Relaxed crystal structures

BaSiB2O6 (P21), relaxed in r2SCAN:
{"group": "P2_1", "cell": {"a": 10.217, "b": 4.485, "c": 4.68, "beta": 104.05}, "sites": [["Ba", "2a", 0.2782, 0.538, 0.3456], ["B", "2a", 0.9987, 0.0094, 0.1799], ["B", "2a", 0.1334, 0.0496, 0.7493], ["Si", "2a", 0.4176, 0.0577, 0.8439], ["O", "2a", 0.0375, 0.8728, 0.9046], ["O", "2a", 0.1069, 0.9891, 0.4337], ["O", "2a", 0.1234, 0.3686, 0.8047], ["O", "2a", 0.2719, 0.952, 0.8982], ["O", "2a", 0.4128, 0.0302, 0.5079], ["O", "2a", 0.4445, 0.4053, 0.952]]}

BaSiB2O6 (Cc), relaxed in r2SCAN:
{"group": "Cc", "cell": {"a": 9.536, "b": 4.602, "c": 9.903, "beta": 103.93}, "sites": [["Ba", "4a", 0.371, 0.4457, 0.719], ["B", "4a", 0.0534, 0.5628, 0.9933], ["B", "4a", 0.1293, 0.0651, 0.1086], ["Si", "4a", 0.255, 0.088, 0.4093], ["O", "4a", 0.9215, 0.4456, 0.8888], ["O", "4a", 1.0216, 0.864, 0.0286], ["O", "4a", 0.0818, 0.3642, 0.1101], ["O", "4a", 0.1626, 0.9602, 0.2607], ["O", "4a", 0.1863, 0.4096, 0.4286], ["O", "4a", 0.2625, 0.9401, 0.5601]]}

BaBeSi2O6 (Cc), relaxed in r2SCAN:
{"group": "Cc", "cell": {"a": 9.874, "b": 5.039, "c": 9.942, "beta": 100.75}, "sites": [["Ba", "4a", 0.371, 0.4466, 0.719], ["Si", "4a", 0.0691, 0.5482, 0.9525], ["Si", "4a", 0.1528, 0.0413, 0.1001], ["Be", "4a", 0.2773, 0.0909, 0.3893], ["O", "4a", 0.9343, 0.4439, 0.8488], ["O", "4a", 0.0323, 0.847, 0.0119], ["O", "4a", 0.095, 0.3475, 0.0866], ["O", "4a", 0.1717, 0.9587, 0.2585], ["O", "4a", 0.2134, 0.4024, 0.401], ["O", "4a", 0.2908, 0.976, 0.5406]]}
